Relaxed surfaces of YSiFe11 (P4/nmm)

Miller indices refer to the conventional cell with roughly a = 4.0 Å, c = 21.1 Å. A slab's termination, or an adsorbate's site, needn't be the most stable one. Unless it was free, the lattice is the bulk crystal's, which may come from another functional.

A (001) slab (22 Fe, 2 Si and 2 Y atoms, net moment 55.7 μB), relaxed in r2SCAN:
26
Lattice="4.0984 0 0 0 4.0984 0 0 0 33.5796" pbc="T T F"
Y 3.074 3.074 7.795
Si 1.025 1.025 8.559
Fe 3.074 1.025 9.799
Fe 1.025 3.074 9.799
Fe 3.074 3.074 11.138
Fe 1.025 1.025 11.153
Fe 3.074 1.025 12.567
Fe 1.025 3.074 12.567
Fe 1.025 1.025 13.97
Fe 3.074 3.074 13.973
Fe 3.074 1.025 15.377
Fe 1.025 3.074 15.377
Fe 1.025 1.025 16.791
Fe 3.074 3.074 16.789
Fe 3.074 1.025 18.202
Fe 1.025 3.074 18.202
Fe 1.025 1.025 19.607
Fe 3.074 3.074 19.609
Fe 3.074 1.025 21.013
Fe 1.025 3.074 21.013
Fe 1.025 1.025 22.442
Fe 3.074 3.074 22.427
Fe 3.074 1.025 23.78
Fe 1.025 3.074 23.78
Si 3.074 3.074 25.021
Y 1.025 1.025 25.784

A (102) slab (66 Fe, 6 Si and 6 Y atoms, net moment 172.2 μB), relaxed in r2SCAN with the first 46 atoms held:
78
Lattice="4.0984 0 0 0 22.126 0 0 0 30.9632" pbc="T T F"
Fe 3.074 15.877 12.102
Fe 1.025 21.882 12.291
Fe 3.074 11.178 12.434
Fe 1.025 17.19 12.626
Fe 3.074 1.082 12.82
Y 1.025 7.184 13.047
Fe 1.025 12.502 12.962
Fe 3.074 18.506 13.151
Fe 1.025 2.324 13.315
Fe 3.074 13.81 13.484
Fe 1.025 19.814 13.673
Fe 3.074 9.174 13.841
Fe 1.025 15.118 14.006
Y 3.074 4.314 14.109
Fe 3.074 21.122 14.194
Fe 1.025 10.416 14.337
Fe 3.074 16.435 14.531
Fe 1.025 0.32 14.722
Fe 3.074 11.743 14.866
Fe 1.025 17.747 15.054
Fe 3.074 1.565 15.219
Si 3.074 7.209 15.264
Fe 1.025 13.053 15.388
Fe 3.074 19.053 15.575
Si 1.025 2.771 15.7
Fe 1.025 8.415 15.745
Fe 3.074 14.359 15.909
Fe 1.025 20.363 16.098
Fe 3.074 9.66 16.241
Fe 1.025 15.671 16.432
Fe 3.074 21.69 16.627
Fe 1.025 10.983 16.769
Y 1.025 5.666 16.854
Fe 3.074 16.987 16.957
Fe 1.025 0.806 17.122
Fe 3.074 12.291 17.291
Fe 1.025 18.296 17.479
Fe 3.074 7.656 17.648
Fe 1.025 13.6 17.813
Y 3.074 2.796 17.916
Fe 3.074 19.604 18.001
Fe 1.025 8.898 18.143
Fe 3.074 14.916 18.338
Fe 1.025 20.928 18.529
Fe 3.074 10.224 18.672
Fe 1.025 16.228 18.861
Si 3.074 10.497 7.71
Fe 1.025 11.619 8.066
Fe 3.074 12.757 8.752
Y 1.025 8.949 9.2
Fe 1.025 14.049 9.22
Fe 3.074 15.349 9.721
Fe 3.074 10.736 10.062
Fe 1.025 16.625 10.248
Fe 1.025 11.953 10.546
Fe 3.074 17.949 10.768
Fe 3.074 13.286 11.102
Fe 1.025 19.26 11.288
Si 3.074 8.787 11.446
Fe 1.025 14.58 11.605
Fe 3.074 20.542 11.816
Fe 1.025 9.914 11.945
Fe 3.074 0.066 19.018
Fe 1.025 11.564 19.147
Fe 3.074 17.526 19.358
Si 1.025 1.193 19.518
Fe 3.074 12.846 19.676
Fe 1.025 18.82 19.861
Fe 1.025 14.157 20.196
Fe 3.074 20.153 20.417
Fe 3.074 15.481 20.715
Fe 1.025 21.37 20.902
Fe 1.025 16.757 21.242
Fe 3.074 18.056 21.743
Y 3.074 1.031 21.763
Fe 1.025 19.349 22.211
Fe 3.074 20.486 22.897
Si 1.025 21.609 23.254

A (113) slab (88 Fe, 8 Si and 8 Y atoms, net moment 237.7 μB), relaxed in r2SCAN with the first 38 atoms held:
104
Lattice="5.796 0 0 2.898 22.315 0 0 0 26.0903" pbc="T T F"
Si 2.898 8.465 11.148
Fe 2.898 1.258 11.246
Fe 5.796 1.261 11.247
Fe 4.347 12.772 11.396
Fe 7.245 12.772 11.396
Fe 2.898 17.232 11.71
Fe 5.796 17.236 11.712
Fe 4.347 21.696 12.025
Fe 7.245 21.696 12.025
Fe 2.898 10.895 12.176
Fe 5.796 10.892 12.174
Si 2.898 3.688 12.274
Fe 4.347 15.367 12.494
Fe 7.245 15.367 12.494
Y 5.796 4.466 12.603
Fe 2.898 19.835 12.811
Fe 5.796 19.832 12.81
Fe 1.449 9.096 12.988
Fe 4.347 9.096 12.988
Fe 1.449 1.928 13.102
Fe 4.347 1.928 13.102
Fe 2.898 13.505 13.28
Fe 5.796 13.507 13.281
Y 2.898 6.558 13.488
Fe 4.347 17.973 13.596
Fe 7.245 17.973 13.596
Si 5.796 7.336 13.817
Fe 2.898 0.132 13.916
Fe 5.796 0.129 13.915
Fe 4.347 11.643 14.065
Fe 7.245 11.643 14.065
Fe 2.898 16.107 14.381
Fe 5.796 16.103 14.379
Fe 4.347 20.567 14.694
Fe 7.245 20.567 14.694
Fe 2.898 9.763 14.843
Fe 5.796 9.766 14.845
Si 5.796 2.559 14.943
Fe 4.304 11.608 7.692
Fe 7.288 11.608 7.692
Fe 5.796 15.848 8.045
Fe 2.898 15.852 8.042
Y 2.898 9.108 8.164
Fe 4.341 20.27 8.383
Fe 7.25 20.27 8.383
Si 5.796 9.833 8.465
Fe 2.898 2.354 8.698
Fe 5.796 2.416 8.682
Fe 4.338 13.952 8.699
Fe 7.254 13.952 8.699
Fe 2.898 18.36 9.017
Fe 5.796 18.365 9.018
Fe 1.431 0.48 9.358
Fe 4.365 0.48 9.358
Fe 2.898 12.074 9.521
Fe 5.796 12.104 9.529
Si 5.796 4.86 9.621
Fe 4.347 16.498 9.828
Fe 7.245 16.498 9.828
Y 2.898 5.501 9.895
Fe 2.898 20.937 10.156
Fe 5.796 20.947 10.152
Fe 1.454 10.245 10.335
Fe 4.342 10.245 10.335
Fe 1.443 3.071 10.404
Fe 4.353 3.071 10.404
Fe 2.898 14.635 10.616
Fe 5.796 14.635 10.611
Y 5.796 7.711 10.678
Fe 4.348 19.081 10.93
Fe 7.244 19.081 10.93
Fe 4.348 14.258 15.16
Fe 7.244 14.258 15.16
Y 2.898 3.314 15.412
Fe 2.898 18.704 15.475
Fe 5.796 18.705 15.479
Fe 1.455 7.953 15.686
Fe 4.341 7.953 15.686
Fe 1.444 0.779 15.755
Fe 4.352 0.779 15.755
Fe 2.898 12.403 15.934
Fe 5.796 12.392 15.939
Y 5.796 5.523 16.195
Fe 4.347 16.841 16.263
Fe 7.245 16.841 16.263
Si 2.898 6.165 16.47
Fe 5.796 21.236 16.561
Fe 2.898 21.266 16.57
Fe 1.467 10.544 16.732
Fe 4.329 10.544 16.732
Fe 2.898 14.98 17.073
Fe 5.796 14.974 17.072
Fe 2.898 8.608 17.409
Fe 5.796 8.67 17.392
Fe 4.338 19.387 17.391
Fe 7.254 19.387 17.391
Si 2.898 1.191 17.625
Fe 4.341 13.069 17.708
Fe 7.25 13.069 17.708
Y 5.796 1.917 17.926
Fe 2.898 17.487 18.048
Fe 5.796 17.491 18.045
Fe 4.304 21.731 18.398
Fe 7.288 21.731 18.398

A (113) slab (88 Fe, 8 Si and 8 Y atoms, net moment 238.7 μB), relaxed in r2SCAN with the first 56 atoms held:
104
Lattice="5.796 0 0 2.898 22.315 0 0 0 29.5728" pbc="T T F"
Fe 4.347 21.696 12.025
Fe 7.245 21.696 12.025
Fe 2.898 10.895 12.176
Fe 5.796 10.892 12.174
Si 2.898 3.688 12.274
Fe 4.347 15.367 12.494
Fe 7.245 15.367 12.494
Y 5.796 4.466 12.603
Fe 2.898 19.835 12.811
Fe 5.796 19.832 12.81
Fe 1.449 9.096 12.988
Fe 4.347 9.096 12.988
Fe 1.449 1.928 13.102
Fe 4.347 1.928 13.102
Fe 2.898 13.505 13.28
Fe 5.796 13.507 13.281
Y 2.898 6.558 13.488
Fe 4.347 17.973 13.596
Fe 7.245 17.973 13.596
Si 5.796 7.336 13.817
Fe 2.898 0.132 13.916
Fe 5.796 0.129 13.915
Fe 4.347 11.643 14.065
Fe 7.245 11.643 14.065
Fe 2.898 16.107 14.381
Fe 5.796 16.103 14.379
Fe 4.347 20.567 14.694
Fe 7.245 20.567 14.694
Fe 2.898 9.763 14.843
Fe 5.796 9.766 14.845
Si 5.796 2.559 14.943
Fe 4.347 14.238 15.163
Fe 7.245 14.238 15.163
Y 2.898 3.337 15.272
Fe 2.898 18.703 15.479
Fe 5.796 18.706 15.48
Fe 1.449 7.967 15.657
Fe 4.347 7.967 15.657
Fe 1.449 0.799 15.771
Fe 4.347 0.799 15.771
Fe 2.898 12.378 15.95
Fe 5.796 12.376 15.949
Y 5.796 5.429 16.157
Fe 4.347 16.844 16.265
Fe 7.245 16.844 16.265
Si 2.898 6.207 16.486
Fe 2.898 21.318 16.585
Fe 5.796 21.315 16.584
Fe 1.449 10.514 16.734
Fe 4.347 10.514 16.734
Fe 2.898 14.974 17.048
Fe 5.796 14.978 17.05
Fe 4.347 19.438 17.363
Fe 7.245 19.438 17.363
Fe 2.898 8.637 17.514
Fe 5.796 8.634 17.512
Fe 4.308 11.725 7.727
Fe 7.284 11.725 7.728
Y 2.898 9.242 8.15
Si 5.795 9.888 8.436
Fe 4.325 14.042 8.768
Fe 7.267 14.042 8.768
Fe 2.898 12.14 9.569
Fe 5.796 12.168 9.569
Fe 4.344 16.523 9.894
Fe 7.248 16.523 9.894
Fe 1.444 10.301 10.307
Fe 4.351 10.301 10.308
Fe 2.898 14.668 10.62
Fe 5.796 14.671 10.61
Y 5.796 7.909 10.772
Fe 4.346 19.089 11.004
Fe 7.246 19.089 11.004
Si 2.898 8.598 11.134
Fe 4.35 12.808 11.452
Fe 7.242 12.808 11.452
Fe 2.898 17.241 11.706
Fe 5.796 17.247 11.708
Si 2.898 1.305 17.613
Fe 4.347 13.106 17.836
Fe 7.245 13.106 17.836
Y 5.796 2.039 17.933
Fe 2.898 17.559 18.11
Fe 5.796 17.557 18.113
Fe 2.898 11.261 18.53
Fe 5.796 11.256 18.526
Fe 4.343 21.922 18.475
Fe 7.248 21.923 18.476
Fe 4.351 15.689 18.922
Fe 7.241 15.689 18.922
Fe 2.898 20.103 19.25
Fe 5.795 20.134 19.275
Fe 2.898 13.843 19.637
Fe 5.796 13.836 19.638
Fe 4.353 18.229 19.997
Fe 7.239 18.229 19.997
Si 5.796 0.141 20.333
Y 2.896 0.829 20.572
Fe 2.898 16.368 20.722
Fe 5.796 16.373 20.736
Fe 4.322 20.68 21.194
Fe 7.269 20.681 21.193
Fe 2.897 18.838 21.815
Fe 5.795 18.894 21.799

A (103) slab (66 Fe, 6 Si and 6 Y atoms, net moment 176 μB), relaxed in r2SCAN:
78
Lattice="4.0984 0 0 0 23.9488 0 0 0 25.5763" pbc="T T F"
Si 3.074 9.196 7.669
Fe 1.025 16.968 7.871
Fe 3.074 1.026 7.988
Fe 1.025 10.294 8.137
Fe 3.074 13.416 8.135
Fe 1.025 21.523 8.336
Fe 1.025 2.29 8.527
Fe 3.074 18.244 8.463
Y 1.025 7.335 8.796
Fe 1.025 14.686 8.772
Fe 3.074 22.799 9.021
Fe 3.074 11.185 9.079
Fe 1.025 19.276 9.242
Fe 3.074 15.896 9.321
Y 3.074 4.062 9.48
Fe 1.025 0.106 9.573
Fe 1.025 12.446 9.626
Fe 3.074 20.544 9.82
Fe 3.074 9.002 10.031
Fe 1.025 17.079 10.208
Fe 3.074 1.294 10.3
Fe 3.074 13.641 10.456
Fe 1.025 10.169 10.695
Fe 1.025 21.773 10.652
Fe 3.074 18.31 10.935
Si 1.025 2.41 10.965
Si 3.074 6.845 11.053
Fe 1.025 14.84 11.202
Fe 3.074 23.028 11.406
Fe 3.074 11.378 11.491
Fe 1.025 7.962 11.695
Fe 1.025 19.525 11.663
Fe 3.074 16.055 11.914
Fe 1.025 0.238 12.074
Fe 1.025 12.587 12.183
Y 1.025 5.086 12.422
Fe 3.074 20.746 12.385
Fe 3.074 9.091 12.455
Fe 1.025 17.266 12.658
Fe 3.074 13.799 12.919
Fe 1.025 21.974 13.122
Y 3.074 2.03 13.155
Fe 1.025 10.318 13.191
Fe 3.074 18.478 13.393
Fe 3.074 6.879 13.502
Fe 1.025 15.01 13.662
Fe 3.074 11.54 13.913
Fe 3.074 23.103 13.882
Fe 1.025 19.687 14.085
Fe 1.025 8.037 14.17
Fe 3.074 16.225 14.374
Si 1.025 0.271 14.524
Si 3.074 4.706 14.611
Fe 1.025 12.755 14.641
Fe 3.074 9.292 14.924
Fe 3.074 20.896 14.881
Fe 1.025 17.424 15.12
Fe 1.025 5.823 15.276
Fe 3.074 13.986 15.368
Fe 1.025 22.063 15.545
Fe 1.025 10.521 15.757
Fe 3.074 7.011 16.003
Fe 3.074 18.619 15.951
Y 1.025 3.054 16.096
Fe 3.074 11.789 16.334
Fe 1.025 15.169 16.256
Fe 1.025 19.88 16.498
Fe 1.025 8.266 16.555
Fe 3.074 16.379 16.804
Y 3.074 23.73 16.781
Fe 3.074 4.826 17.049
Fe 1.025 12.821 17.113
Fe 3.074 9.542 17.24
Fe 1.025 17.649 17.442
Fe 3.074 20.771 17.44
Fe 1.025 6.09 17.588
Fe 3.074 14.097 17.705
Si 1.025 21.869 17.907
